Relaxed structures from a DFT study of a vacancy of Pt in free-standing monolayer 1T-PtSe2

They can include metastable forms and reference structures, such as a clean host or a free molecule. Learned potentials proposed many of the starting structures, and made any amorphous part.

A slab (Pt24Se50, charge +2, net moment 2 μB), relaxed in r2SCAN+rVV10:
74
Lattice="18.4222 0 0 -9.2111 15.9541 0 0 0 19" pbc="T T F"
Se 16.253 1.257 7.658
Se 0.124 4.333 8.044
Se 5.524 13.686 8.043
Se 12.903 1.025 8.063
Se 11.075 4.245 8.145
Se 14.777 4.273 8.063
Se -1.836 7.486 8.144
Se 1.813 13.807 8.144
Se 9.185 1.032 8.191
Se 7.381 4.227 8.182
Se 3.753 4.307 8.182
Se 5.552 7.434 8.163
Se 1.86 7.491 8.164
Se 9.244 7.453 8.182
Se 12.913 7.488 8.191
Se 3.656 10.603 8.164
Se 7.361 10.554 8.181
Se -3.734 10.702 8.24
Se -0.036 10.66 8.194
Se -1.921 13.842 8.24
Se 5.387 1.053 8.31
Se 10.997 10.765 8.309
Se -5.657 13.906 8.405
Se 1.552 1.042 8.611
Se 9.089 14.09 8.606
Pt -1.752 3.124 9.225
Pt 5.634 15.915 9.224
Pt 12.953 3.161 9.393
Pt 0.017 6.41 9.449
Pt 3.672 12.74 9.448
Pt 9.241 3.174 9.492
Pt 1.922 3.332 9.504
Pt -3.653 6.363 9.451
Pt 3.708 6.424 9.503
Pt 7.395 6.37 9.493
Pt 11.085 6.369 9.492
Pt 5.504 9.536 9.502
Pt -1.873 9.592 9.513
Pt 1.817 9.59 9.512
Pt 7.29 12.629 9.502
Pt -0.029 12.786 9.513
Pt 1.877 15.941 9.45
Pt 7.335 0.019 9.555
Pt 5.54 3.221 9.557
Pt 9.195 9.55 9.556
Pt 12.866 9.597 9.555
Pt -3.741 12.799 9.612
Pt 3.578 0.046 9.781
Pt 10.964 12.836 9.78
Se 0.124 1.865 10.394
Se 7.665 14.92 10.389
Se 14.868 2.055 10.6
Se -1.783 5.194 10.696
Se 3.825 14.907 10.695
Se 11.133 2.118 10.765
Se 9.248 5.3 10.81
Se 12.946 5.258 10.765
Se 1.852 5.407 10.824
Se 5.556 5.358 10.841
Se -3.7 8.472 10.815
Se -0.032 8.508 10.823
Se 3.661 8.527 10.841
Se 7.352 8.469 10.84
Se 1.831 11.734 10.822
Se 5.458 11.653 10.823
Se 0.027 14.928 10.815
Se 7.399 2.154 10.862
Se 11.048 8.474 10.861
Se -5.566 11.689 10.942
Se -1.863 11.715 10.86
Se -3.693 14.935 10.942
Se 3.688 2.275 10.962
Se 9.088 11.627 10.961
Se -7.051 14.709 11.342

A slab (Pt24Se50, charge +2), relaxed in r2SCAN+rVV10:
74
Lattice="18.4222 0 0 -9.2111 15.9541 0 0 0 19" pbc="T T F"
Se 16.276 1.241 7.704
Se 12.933 1.026 8.083
Se 14.787 4.249 8.082
Se 0.107 4.325 8.053
Se -1.834 7.477 8.147
Se 5.527 13.702 8.057
Se 1.825 13.809 8.146
Se 9.199 1.025 8.2
Se 7.39 4.221 8.183
Se 11.086 4.236 8.159
Se 3.745 4.306 8.175
Se 5.556 7.431 8.167
Se 9.25 7.446 8.183
Se 1.857 7.489 8.163
Se 12.922 7.479 8.199
Se 3.658 10.606 8.164
Se 7.358 10.562 8.178
Se -3.743 10.705 8.222
Se -0.041 10.664 8.189
Se -1.929 13.848 8.22
Se 5.385 1.063 8.277
Se 10.986 10.761 8.279
Se -5.663 13.907 8.353
Se 1.531 1.042 8.588
Se 9.08 14.107 8.592
Pt -1.751 3.116 9.263
Pt 5.644 15.915 9.267
Pt 12.968 3.151 9.41
Pt 7.321 0.023 9.539
Pt 5.535 3.218 9.545
Pt 9.248 3.164 9.502
Pt 1.915 3.322 9.497
Pt -3.643 6.354 9.46
Pt 0.018 6.406 9.454
Pt 3.707 6.422 9.499
Pt 7.399 6.366 9.495
Pt 11.095 6.365 9.5
Pt 5.506 9.537 9.501
Pt -1.883 9.594 9.5
Pt 1.813 9.593 9.505
Pt 9.195 9.553 9.546
Pt 12.855 9.605 9.54
Pt 7.297 12.637 9.503
Pt 3.677 12.741 9.455
Pt -0.036 12.795 9.499
Pt 1.891 15.936 9.461
Pt -3.756 12.808 9.59
Pt 3.568 0.044 9.733
Pt 10.963 12.843 9.737
Se 0.132 1.852 10.408
Se 7.681 14.917 10.412
Se 14.875 2.052 10.648
Se -1.774 5.198 10.721
Se 3.827 14.896 10.723
Se 11.141 2.111 10.78
Se 9.253 5.295 10.811
Se 12.955 5.254 10.779
Se 1.854 5.397 10.822
Se 5.554 5.353 10.836
Se -3.71 8.48 10.801
Se -0.038 8.513 10.817
Se 3.656 8.528 10.833
Se 7.355 8.47 10.837
Se -1.874 11.723 10.841
Se 1.823 11.738 10.817
Se 5.467 11.653 10.825
Se 0.014 14.934 10.8
Se 7.388 2.15 10.855
Se 3.685 2.257 10.943
Se 11.046 8.482 10.854
Se 9.105 11.633 10.947
Se -5.575 11.71 10.918
Se -3.721 14.933 10.918
Se -7.064 14.718 11.296

A slab (Pt24Se50), relaxed in r2SCAN+rVV10:
74
Lattice="18.4222 0 0 -9.2111 15.9541 0 0 0 19" pbc="T T F"
Se 16.268 1.239 7.646
Se 12.907 1.014 8.085
Se 0.109 4.317 8.051
Se 14.782 4.262 8.085
Se -1.85 7.468 8.142
Se 5.524 13.695 8.052
Se 1.815 13.815 8.143
Se 9.199 1.047 8.183
Se 7.386 4.227 8.199
Se 11.071 4.24 8.165
Se 3.755 4.297 8.185
Se 5.555 7.424 8.169
Se 9.24 7.438 8.199
Se 1.862 7.476 8.151
Se 12.9 7.457 8.183
Se 7.364 10.547 8.185
Se 3.664 10.597 8.151
Se -3.741 10.693 8.226
Se -0.032 10.65 8.165
Se -1.923 13.841 8.226
Se 5.403 1.065 8.28
Se 10.987 10.736 8.28
Se -5.668 13.904 8.4
Se 1.553 1.027 8.611
Se 9.095 14.089 8.611
Pt -1.755 3.117 9.238
Pt 5.631 15.908 9.238
Pt 12.955 3.152 9.405
Pt 0.012 6.401 9.441
Pt 3.669 12.736 9.441
Pt 7.33 0.008 9.541
Pt 9.239 3.171 9.51
Pt 1.913 3.314 9.5
Pt -3.658 6.352 9.459
Pt 3.703 6.413 9.5
Pt 7.391 6.364 9.509
Pt 11.081 6.361 9.51
Pt 5.505 9.534 9.5
Pt -1.874 9.587 9.49
Pt 1.816 9.583 9.491
Pt 12.866 9.595 9.541
Pt 7.294 12.634 9.5
Pt -0.032 12.777 9.49
Pt 1.877 15.94 9.459
Pt 5.538 3.211 9.558
Pt 9.195 9.546 9.559
Pt -3.748 12.795 9.595
Pt 3.576 0.039 9.762
Pt 10.962 12.83 9.762
Se 0.113 1.858 10.389
Se 7.654 14.921 10.389
Se 14.875 2.044 10.6
Se -1.779 5.211 10.72
Se 3.804 14.882 10.72
Se 11.131 2.106 10.774
Se 9.239 5.297 10.835
Se 12.948 5.255 10.774
Se 1.844 5.4 10.815
Se 5.544 5.351 10.849
Se -3.692 8.49 10.817
Se -0.032 8.51 10.801
Se 3.652 8.523 10.83
Se 7.345 8.471 10.849
Se -1.864 11.708 10.835
Se 1.821 11.72 10.801
Se 5.452 11.651 10.815
Se 0.008 14.9 10.817
Se 7.392 2.132 10.857
Se 3.684 2.253 10.948
Se 11.057 8.479 10.857
Se 9.098 11.631 10.948
Se -5.575 11.685 10.915
Se -3.7 14.933 10.914
Se -7.061 14.708 11.354

A slab (Pt24Se50, net moment 2 μB), relaxed in r2SCAN+rVV10:
74
Lattice="18.4222 0 0 -9.2111 15.9541 0 0 0 19" pbc="T T F"
Se 16.343 1.258 7.763
Se 12.92 1.035 8.103
Se 0.07 4.287 8.091
Se 14.732 4.293 8.075
Se -1.855 7.472 8.142
Se 5.538 13.728 8.069
Se 1.835 13.818 8.15
Se 9.22 1.048 8.191
Se 7.379 4.23 8.198
Se 3.729 4.261 8.187
Se 11.057 4.256 8.161
Se 5.539 7.42 8.173
Se 1.852 7.457 8.158
Se 9.221 7.453 8.195
Se 12.88 7.485 8.176
Se -0.023 10.647 8.169
Se 3.669 10.602 8.155
Se 7.358 10.572 8.182
Se -3.729 10.686 8.21
Se -1.891 13.836 8.222
Se 5.466 1.053 8.26
Se 10.982 10.755 8.269
Se -5.616 13.877 8.345
Se 1.751 1.02 8.423
Se 9.097 14.154 8.599
Pt -1.809 3.171 9.311
Pt 5.64 15.936 9.28
Pt 12.933 3.172 9.42
Pt 3.687 12.742 9.449
Pt 7.368 0.006 9.539
Pt 1.868 3.237 9.5
Pt 5.535 3.196 9.548
Pt 9.235 3.178 9.508
Pt -3.68 6.384 9.46
Pt -0.001 6.392 9.452
Pt 3.686 6.386 9.499
Pt 7.378 6.367 9.508
Pt 11.066 6.378 9.503
Pt 5.505 9.537 9.499
Pt -1.867 9.588 9.491
Pt 1.824 9.574 9.49
Pt 9.19 9.565 9.55
Pt 12.86 9.611 9.528
Pt 7.312 12.666 9.5
Pt -0.01 12.773 9.496
Pt 1.892 15.943 9.471
Pt -3.721 12.787 9.58
Pt 3.65 0.019 9.689
Pt 10.98 12.853 9.72
Se 7.708 14.956 10.401
Se 0.006 2.028 10.578
Se 14.824 2.075 10.655
Se -1.822 5.262 10.739
Se 3.822 14.889 10.731
Se 11.118 2.114 10.789
Se 5.531 5.334 10.841
Se 9.231 5.305 10.83
Se 12.926 5.281 10.777
Se 1.825 5.361 10.813
Se -3.704 8.509 10.808
Se -0.027 8.507 10.801
Se 3.656 8.507 10.826
Se 7.345 8.479 10.844
Se 11.048 8.499 10.849
Se -1.844 11.705 10.838
Se 1.843 11.713 10.804
Se 5.475 11.659 10.817
Se 0.041 14.898 10.823
Se 7.397 2.13 10.857
Se 3.677 2.205 10.909
Se -5.565 11.707 10.896
Se 9.118 11.66 10.931
Se -3.649 14.906 10.925
Se -7.083 14.783 11.237

A slab (Pt24Se50, charge +1, net moment 1 μB), relaxed in r2SCAN+rVV10:
74
Lattice="18.4222 0 0 -9.2111 15.9541 0 0 0 19" pbc="T T F"
Se 16.314 1.22 7.684
Se 12.91 1.024 8.078
Se 0.112 4.325 8.05
Se 14.782 4.266 8.078
Se -1.84 7.477 8.146
Se 5.524 13.699 8.05
Se 1.819 13.814 8.146
Se 9.194 1.041 8.189
Se 7.384 4.23 8.188
Se 11.075 4.245 8.156
Se 3.75 4.304 8.181
Se 5.553 7.433 8.166
Se 9.242 7.448 8.188
Se 1.861 7.486 8.158
Se 12.909 7.476 8.189
Se 3.661 10.604 8.158
Se 7.362 10.559 8.181
Se -3.735 10.699 8.229
Se -0.032 10.658 8.18
Se -1.92 13.844 8.229
Se 5.395 1.063 8.286
Se 10.991 10.755 8.286
Se -5.659 13.906 8.388
Se 1.542 1.035 8.604
Se 9.089 14.105 8.604
Pt -1.755 3.122 9.242
Pt 5.632 15.917 9.242
Pt 12.955 3.16 9.402
Pt 0.016 6.406 9.448
Pt 3.674 12.742 9.448
Pt 7.332 0.016 9.543
Pt 9.241 3.175 9.501
Pt 1.916 3.321 9.5
Pt -3.654 6.359 9.457
Pt 3.706 6.421 9.5
Pt 7.394 6.37 9.499
Pt 11.084 6.368 9.501
Pt 5.506 9.539 9.5
Pt -1.872 9.592 9.5
Pt 1.818 9.589 9.502
Pt 12.866 9.601 9.543
Pt 7.296 12.639 9.5
Pt -0.029 12.784 9.5
Pt 1.88 15.944 9.457
Pt 5.538 3.218 9.552
Pt 9.196 9.553 9.552
Pt -3.743 12.8 9.598
Pt 3.579 0.043 9.758
Pt 10.966 12.837 9.758
Se 0.123 1.855 10.396
Se 7.669 14.925 10.396
Se 14.87 2.054 10.612
Se -1.779 5.205 10.714
Se 3.816 14.897 10.714
Se 11.132 2.116 10.772
Se 9.244 5.302 10.821
Se 12.947 5.26 10.772
Se 1.85 5.401 10.819
Se 5.551 5.356 10.843
Se -3.697 8.484 10.812
Se -0.031 8.511 10.812
Se 3.659 8.527 10.835
Se 7.351 8.474 10.843
Se -1.863 11.715 10.844
Se 1.827 11.729 10.812
Se 5.462 11.656 10.819
Se 0.018 14.919 10.812
Se 7.393 2.146 10.855
Se 3.687 2.26 10.95
Se 11.052 8.483 10.855
Se 9.1 11.635 10.95
Se -5.57 11.694 10.922
Se -3.699 14.936 10.922
Se -7.102 14.739 11.316

A slab (Pt24Se50, charge +1, net moment 3 μB), relaxed in r2SCAN+rVV10:
74
Lattice="18.4222 0 0 -9.2111 15.9541 0 0 0 19" pbc="T T F"
Se 16.495 1.236 7.903
Se 12.939 1.043 8.115
Se 0.045 4.291 8.117
Se 14.737 4.299 8.104
Se 5.535 13.73 8.072
Se 1.844 13.813 8.15
Se 9.235 1.043 8.183
Se 5.508 1.055 8.219
Se 3.703 4.241 8.182
Se 7.383 4.233 8.178
Se 11.068 4.261 8.16
Se 1.84 7.449 8.172
Se 5.522 7.407 8.171
Se -1.851 7.476 8.165
Se 9.217 7.456 8.19
Se 12.881 7.499 8.188
Se -0.021 10.643 8.182
Se 3.662 10.596 8.161
Se 7.344 10.559 8.18
Se -3.723 10.681 8.212
Se -1.875 13.829 8.211
Se 1.846 1.049 8.297
Se 10.983 10.764 8.277
Se -5.601 13.863 8.301
Se 9.07 14.126 8.581
Pt 5.66 15.942 9.303
Pt -1.824 3.211 9.385
Pt 12.93 3.179 9.437
Pt 7.385 0.005 9.524
Pt 1.848 3.201 9.502
Pt 5.541 3.193 9.521
Pt 9.239 3.18 9.495
Pt -3.689 6.398 9.479
Pt -0.006 6.395 9.481
Pt 3.676 6.367 9.501
Pt 7.375 6.363 9.5
Pt 11.062 6.384 9.503
Pt 5.496 9.52 9.501
Pt -1.866 9.592 9.508
Pt 1.822 9.568 9.503
Pt 9.186 9.564 9.547
Pt 12.856 9.62 9.535
Pt 7.298 12.642 9.501
Pt 3.689 12.738 9.455
Pt -0.003 12.772 9.5
Pt 1.902 15.944 9.467
Pt 3.693 0.026 9.618
Pt -3.712 12.787 9.565
Pt 10.976 12.873 9.698
Se 7.698 14.919 10.417
Se -0.015 2.126 10.708
Se 14.805 2.081 10.701
Se 3.83 14.894 10.724
Se 7.4 2.135 10.837
Se 11.112 2.117 10.79
Se -1.84 5.297 10.784
Se 1.821 5.327 10.821
Se 5.531 5.318 10.831
Se 9.228 5.304 10.821
Se 12.913 5.291 10.791
Se -3.714 8.519 10.82
Se -0.027 8.511 10.824
Se 3.653 8.487 10.831
Se 7.345 8.47 10.841
Se 5.472 11.64 10.822
Se -1.845 11.716 10.843
Se 1.848 11.71 10.812
Se 0.054 14.905 10.815
Se 3.694 2.185 10.885
Se 11.04 8.504 10.853
Se -5.567 11.728 10.887
Se 9.122 11.66 10.929
Se -3.645 14.912 10.898
Se -7.181 14.905 11.097

A slab (Pt24Se50, charge +1, net moment 1 μB), relaxed in HSE06:
74
Lattice="18.4601 0 0 -9.23 15.9869 0 0 0 19" pbc="T T F"
Se 16.334 1.227 7.71
Se 12.945 1.018 8.107
Se 0.108 4.332 8.082
Se 14.82 4.263 8.107
Se 5.53 13.724 8.081
Se 9.214 1.036 8.209
Se 7.4 4.235 8.202
Se 11.101 4.246 8.174
Se 3.755 4.311 8.199
Se 5.562 7.445 8.184
Se -1.843 7.488 8.174
Se 1.863 7.497 8.183
Se 9.26 7.457 8.202
Se 12.938 7.486 8.209
Se 3.667 10.621 8.183
Se 7.372 10.575 8.198
Se -3.741 10.716 8.25
Se -0.032 10.674 8.207
Se 1.822 13.836 8.174
Se 5.408 1.062 8.302
Se 11.013 10.768 8.3
Se -1.923 13.866 8.25
Se -5.67 13.931 8.401
Se 1.533 1.047 8.611
Se 9.086 14.133 8.608
Pt -1.762 3.13 9.258
Pt 5.637 15.945 9.257
Pt 12.982 3.161 9.405
Pt 7.347 0.011 9.541
Pt 5.55 3.222 9.545
Pt 9.26 3.178 9.495
Pt 1.921 3.326 9.502
Pt -3.663 6.368 9.46
Pt 0.016 6.417 9.457
Pt 3.713 6.43 9.5
Pt 7.408 6.379 9.492
Pt 11.106 6.375 9.494
Pt -1.877 9.608 9.504
Pt 1.821 9.604 9.506
Pt 5.516 9.553 9.499
Pt 9.213 9.566 9.544
Pt 12.892 9.615 9.54
Pt 7.308 12.657 9.5
Pt -0.031 12.805 9.504
Pt 3.678 12.761 9.456
Pt 1.882 15.972 9.46
Pt -3.752 12.822 9.593
Pt 3.59 0.038 9.749
Pt 10.99 12.855 9.745
Se 0.142 1.853 10.394
Se 7.696 14.936 10.389
Se 14.898 2.054 10.6
Se 11.152 2.118 10.749
Se -1.785 5.221 10.704
Se 12.97 5.267 10.749
Se 3.815 14.92 10.704
Se 7.408 2.148 10.826
Se 9.261 5.309 10.791
Se 1.857 5.408 10.802
Se 5.563 5.362 10.816
Se -3.709 8.499 10.79
Se -0.031 8.528 10.797
Se 3.667 8.539 10.814
Se 7.366 8.485 10.816
Se 11.072 8.494 10.826
Se -1.873 11.737 10.824
Se 1.828 11.747 10.797
Se 5.474 11.672 10.801
Se 0.013 14.946 10.791
Se 3.698 2.26 10.922
Se -5.589 11.72 10.894
Se 9.12 11.651 10.92
Se -3.715 14.963 10.896
Se -7.113 14.76 11.29

A slab (Pt24Se50, net moment 2 μB), relaxed in HSE06:
74
Lattice="18.4601 0 0 -9.23 15.9869 0 0 0 19" pbc="T T F"
Se 16.364 1.268 7.79
Se 12.956 1.037 8.134
Se 0.068 4.297 8.124
Se 14.763 4.3 8.104
Se 5.545 13.756 8.098
Se 9.244 1.049 8.216
Se 7.398 4.24 8.22
Se 3.74 4.273 8.21
Se 11.084 4.263 8.186
Se 5.551 7.436 8.197
Se -1.857 7.488 8.17
Se 1.857 7.472 8.186
Se 9.24 7.465 8.216
Se 12.908 7.5 8.201
Se 3.677 10.623 8.182
Se 7.371 10.593 8.203
Se -3.735 10.707 8.232
Se -0.021 10.669 8.197
Se 1.841 13.845 8.179
Se -1.892 13.863 8.246
Se 5.486 1.058 8.279
Se 11.005 10.771 8.285
Se 1.769 1.037 8.433
Se -5.625 13.904 8.361
Se 9.099 14.181 8.608
Pt -1.817 3.184 9.324
Pt 5.646 15.969 9.293
Pt 12.96 3.179 9.428
Pt 7.386 0.006 9.54
Pt 1.875 3.247 9.505
Pt 5.549 3.204 9.548
Pt 9.256 3.185 9.51
Pt -3.688 6.399 9.466
Pt 0 6.407 9.46
Pt 3.696 6.401 9.504
Pt 7.394 6.38 9.51
Pt 11.089 6.391 9.504
Pt -1.87 9.608 9.496
Pt 1.828 9.593 9.496
Pt 5.517 9.556 9.503
Pt 9.209 9.582 9.547
Pt 12.887 9.63 9.528
Pt 7.326 12.689 9.501
Pt -0.009 12.798 9.502
Pt 3.694 12.766 9.458
Pt 1.897 15.975 9.477
Pt -3.727 12.813 9.577
Pt 3.667 0.019 9.682
Pt 11.006 12.874 9.71
Se 7.731 14.972 10.394
Se 0.012 2.054 10.578
Se 14.854 2.079 10.643
Se -1.827 5.28 10.728
Se 3.825 14.916 10.72
Se 7.414 2.135 10.836
Se 11.14 2.118 10.773
Se 5.543 5.344 10.822
Se 9.25 5.316 10.809
Se 12.951 5.293 10.76
Se 1.831 5.376 10.799
Se -3.714 8.531 10.79
Se -0.027 8.527 10.786
Se 3.665 8.526 10.81
Se 7.362 8.497 10.824
Se 11.07 8.517 10.826
Se -1.85 11.731 10.819
Se 1.846 11.735 10.789
Se 5.489 11.681 10.801
Se 0.041 14.928 10.805
Se 3.689 2.207 10.885
Se -5.58 11.739 10.871
Se 9.14 11.682 10.905
Se -3.657 14.934 10.903
Se -7.089 14.809 11.21

A slab (Pt24Se50, charge +2, net moment 2 μB), relaxed in HSE06:
74
Lattice="18.4601 0 0 -9.23 15.9869 0 0 0 19" pbc="T T F"
Se 16.308 1.244 7.679
Se 12.93 1.024 8.082
Se 0.123 4.34 8.064
Se 14.809 4.278 8.083
Se 5.533 13.711 8.064
Se 9.203 1.031 8.21
Se 7.395 4.235 8.199
Se 3.76 4.315 8.2
Se 11.097 4.252 8.161
Se 5.561 7.448 8.182
Se -1.839 7.499 8.168
Se 1.863 7.504 8.186
Se 9.26 7.466 8.199
Se 12.939 7.502 8.21
Se 3.664 10.622 8.186
Se 7.373 10.574 8.199
Se -0.033 10.678 8.217
Se 1.816 13.831 8.168
Se 5.399 1.052 8.328
Se -3.737 10.721 8.263
Se 11.019 10.787 8.328
Se -1.922 13.864 8.263
Se -5.664 13.928 8.423
Se 1.552 1.052 8.618
Se 9.095 14.117 8.617
Pt -1.763 3.133 9.226
Pt 5.636 15.948 9.225
Pt 12.975 3.167 9.389
Pt -3.664 6.375 9.449
Pt 1.878 15.973 9.449
Pt 9.258 3.181 9.487
Pt 1.926 3.337 9.501
Pt 0.017 6.421 9.451
Pt 3.715 6.434 9.501
Pt 7.408 6.381 9.488
Pt 11.104 6.379 9.487
Pt -1.874 9.608 9.514
Pt 1.822 9.606 9.513
Pt 5.515 9.553 9.501
Pt 7.304 12.651 9.5
Pt -0.027 12.806 9.514
Pt 3.678 12.762 9.451
Pt 7.352 0.014 9.553
Pt 5.552 3.225 9.551
Pt 9.213 9.567 9.551
Pt 12.894 9.613 9.552
Pt -3.745 12.82 9.613
Pt 3.595 0.04 9.776
Pt 10.994 12.855 9.776
Se 0.136 1.87 10.384
Se 7.679 14.935 10.383
Se 14.894 2.059 10.578
Se 11.153 2.123 10.739
Se -1.788 5.201 10.674
Se 12.968 5.267 10.739
Se 3.833 14.936 10.673
Se 7.414 2.156 10.833
Se 9.264 5.31 10.784
Se 1.857 5.414 10.802
Se 5.567 5.366 10.816
Se -3.708 8.486 10.791
Se -0.03 8.522 10.803
Se 3.67 8.54 10.82
Se 7.367 8.484 10.816
Se 11.07 8.489 10.833
Se -1.866 11.736 10.84
Se 5.471 11.673 10.802
Se 1.835 11.753 10.803
Se 0.028 14.956 10.792
Se 3.698 2.276 10.937
Se 9.108 11.647 10.937
Se -5.579 11.71 10.919
Se -3.7 14.964 10.919
Se -7.079 14.745 11.321

A slab (Pt24Se50, charge -1, net moment 1 μB), relaxed in r2SCAN+rVV10:
74
Lattice="18.4222 0 0 -9.2111 15.9541 0 0 0 19" pbc="T T F"
Se 16.31 1.281 7.728
Se 12.925 1.036 8.109
Se 0.069 4.281 8.093
Se 14.739 4.298 8.083
Se -1.861 7.473 8.137
Se 3.675 10.602 8.147
Se 5.542 13.732 8.069
Se 1.837 13.827 8.146
Se 9.231 1.062 8.186
Se 7.383 4.235 8.21
Se 3.734 4.259 8.19
Se 11.057 4.26 8.17
Se 5.543 7.419 8.176
Se 1.856 7.454 8.151
Se 9.22 7.452 8.206
Se 12.871 7.482 8.171
Se -0.019 10.649 8.155
Se 7.362 10.569 8.185
Se -3.733 10.69 8.208
Se -1.889 13.843 8.223
Se 5.481 1.061 8.258
Se 10.978 10.749 8.264
Se 1.787 1.026 8.395
Se -5.622 13.883 8.356
Se 9.106 14.154 8.605
Pt -1.804 3.173 9.313
Pt 5.645 15.936 9.275
Pt 12.938 3.174 9.422
Pt -0.003 6.393 9.444
Pt 3.688 12.745 9.442
Pt 7.374 0.005 9.542
Pt 1.865 3.232 9.5
Pt 9.238 3.182 9.519
Pt -3.685 6.39 9.458
Pt 3.686 6.386 9.499
Pt 7.378 6.369 9.519
Pt 11.065 6.382 9.512
Pt 5.506 9.539 9.499
Pt -1.865 9.592 9.481
Pt 1.825 9.575 9.479
Pt 12.861 9.617 9.528
Pt 7.314 12.671 9.499
Pt -0.008 12.774 9.488
Pt 1.896 15.948 9.472
Pt 5.536 3.195 9.556
Pt 9.192 9.568 9.557
Pt -3.722 12.793 9.578
Pt 3.648 0.025 9.687
Pt 10.976 12.858 9.725
Se 7.703 14.963 10.394
Se -0.006 2.062 10.605
Se 14.832 2.073 10.644
Se -1.823 5.278 10.742
Se 3.818 14.883 10.736
Se 11.122 2.113 10.793
Se 5.526 5.335 10.848
Se 9.23 5.309 10.845
Se 12.93 5.286 10.778
Se 1.82 5.365 10.809
Se -3.697 8.527 10.814
Se -0.026 8.513 10.79
Se 3.651 8.511 10.823
Se -1.841 11.706 10.83
Se 1.842 11.711 10.793
Se 5.47 11.662 10.814
Se 0.042 14.888 10.829
Se 7.4 2.127 10.863
Se 3.671 2.202 10.907
Se 7.342 8.485 10.851
Se 11.054 8.506 10.854
Se -5.568 11.713 10.891
Se 9.119 11.667 10.93
Se -3.649 14.914 10.917
Se -7.049 14.767 11.272

A slab (Pt24Se50, charge -1, net moment 3 μB), relaxed in r2SCAN+rVV10:
74
Lattice="18.4222 0 0 -9.2111 15.9541 0 0 0 19" pbc="T T F"
Se 16.346 1.21 7.864
Se 12.877 1.068 8.103
Se 0.058 4.277 8.118
Se 14.736 4.277 8.107
Se -1.848 7.461 8.15
Se 1.829 13.836 8.146
Se 5.538 13.778 8.104
Se 5.465 1.07 8.242
Se 9.2 1.071 8.179
Se 7.373 4.249 8.201
Se 3.728 4.274 8.186
Se 11.049 4.265 8.17
Se 5.548 7.439 8.174
Se 1.859 7.46 8.16
Se 9.225 7.453 8.198
Se 12.892 7.461 8.178
Se -0.012 10.65 8.16
Se 3.685 10.623 8.156
Se 7.379 10.594 8.175
Se -3.711 10.67 8.2
Se 11.026 10.697 8.236
Se -1.879 13.845 8.201
Se -5.578 13.868 8.297
Se 1.727 1.033 8.426
Se 9.192 13.928 8.384
Pt 14.783 0 9.35
Pt -1.811 3.161 9.36
Pt 12.919 3.185 9.445
Pt 7.357 0.012 9.524
Pt 11.069 0.001 9.474
Pt 1.871 3.243 9.509
Pt 5.53 3.204 9.544
Pt 9.223 3.191 9.511
Pt -3.67 6.379 9.477
Pt 0.007 6.392 9.462
Pt 3.695 6.402 9.502
Pt 7.379 6.383 9.514
Pt 11.066 6.383 9.511
Pt -5.536 9.588 9.522
Pt -1.851 9.584 9.489
Pt 1.836 9.584 9.485
Pt 5.521 9.565 9.497
Pt 9.208 9.575 9.537
Pt 7.345 12.724 9.489
Pt -0.008 12.776 9.488
Pt 3.685 12.763 9.454
Pt 3.643 0.013 9.648
Pt -3.704 12.782 9.554
Pt 11.026 12.807 9.638
Se 0.025 2.036 10.612
Se 7.489 14.935 10.569
Se 14.793 2.099 10.702
Se 11.094 2.122 10.798
Se -1.81 5.27 10.764
Se 5.531 5.344 10.843
Se 9.227 5.317 10.839
Se 12.926 5.297 10.799
Se 1.837 5.372 10.823
Se -3.676 8.506 10.821
Se -0.01 8.514 10.801
Se 3.668 8.528 10.825
Se 7.356 8.507 10.839
Se 11.063 8.506 10.85
Se -1.834 11.703 10.829
Se 1.842 11.719 10.798
Se 5.487 11.694 10.812
Se 0.015 14.896 10.82
Se 3.75 14.897 10.756
Se 7.386 2.131 10.853
Se 3.676 2.189 10.894
Se -5.521 11.689 10.892
Se 9.157 11.69 10.881
Se -3.663 14.9 10.895
Se -7.129 14.756 11.136

A slab (Pt24Se50, charge -1, net moment 3 μB), relaxed in HSE06:
74
Lattice="18.4601 0 0 -9.23 15.9869 0 0 0 19" pbc="T T F"
Se 16.35 1.224 7.877
Se 12.902 1.066 8.13
Se 0.057 4.282 8.15
Se 14.764 4.279 8.135
Se 5.544 13.798 8.131
Se 9.218 1.068 8.207
Se 3.738 4.281 8.214
Se 7.388 4.252 8.23
Se 11.071 4.267 8.198
Se 5.558 7.447 8.202
Se -1.854 7.471 8.178
Se 1.862 7.47 8.189
Se 9.242 7.459 8.226
Se 12.916 7.469 8.207
Se 3.69 10.637 8.182
Se 7.39 10.601 8.2
Se -3.721 10.686 8.227
Se -0.014 10.666 8.187
Se -1.884 13.868 8.228
Se 1.83 13.858 8.173
Se 5.478 1.07 8.269
Se 11.046 10.707 8.261
Se -5.59 13.89 8.323
Se 9.2 13.94 8.406
Se 1.728 1.039 8.462
Pt -1.82 3.167 9.368
Pt 5.574 15.98 9.355
Pt 7.371 0.006 9.53
Pt 9.241 3.191 9.518
Pt 12.943 3.185 9.451
Pt 1.876 3.251 9.519
Pt -3.68 6.386 9.484
Pt 0.005 6.402 9.47
Pt 3.701 6.411 9.51
Pt 7.393 6.39 9.522
Pt 11.087 6.389 9.518
Pt -1.857 9.599 9.494
Pt 1.837 9.598 9.49
Pt 5.529 9.577 9.503
Pt 9.224 9.585 9.542
Pt 12.91 9.601 9.528
Pt 7.353 12.736 9.492
Pt -0.011 12.796 9.493
Pt 3.688 12.782 9.46
Pt 1.859 15.981 9.48
Pt 5.542 3.206 9.552
Pt -3.713 12.802 9.559
Pt 11.05 12.82 9.641
Pt 3.656 0.007 9.654
Se 7.5 14.948 10.549
Se 0.028 2.047 10.602
Se 14.822 2.096 10.685
Se 3.752 14.918 10.741
Se 7.4 2.13 10.838
Se 11.115 2.12 10.783
Se -1.816 5.28 10.751
Se 5.54 5.35 10.83
Se 9.244 5.321 10.825
Se 12.951 5.301 10.784
Se 1.84 5.385 10.812
Se -3.687 8.519 10.805
Se -0.013 8.528 10.786
Se 3.672 8.541 10.811
Se 7.368 8.518 10.824
Se 11.084 8.516 10.834
Se -1.841 11.721 10.813
Se 1.842 11.736 10.782
Se 5.492 11.707 10.798
Se 0.011 14.92 10.804
Se 3.685 2.188 10.879
Se -5.533 11.71 10.876
Se 9.174 11.706 10.861
Se -3.672 14.921 10.88
Se -7.129 14.769 11.123
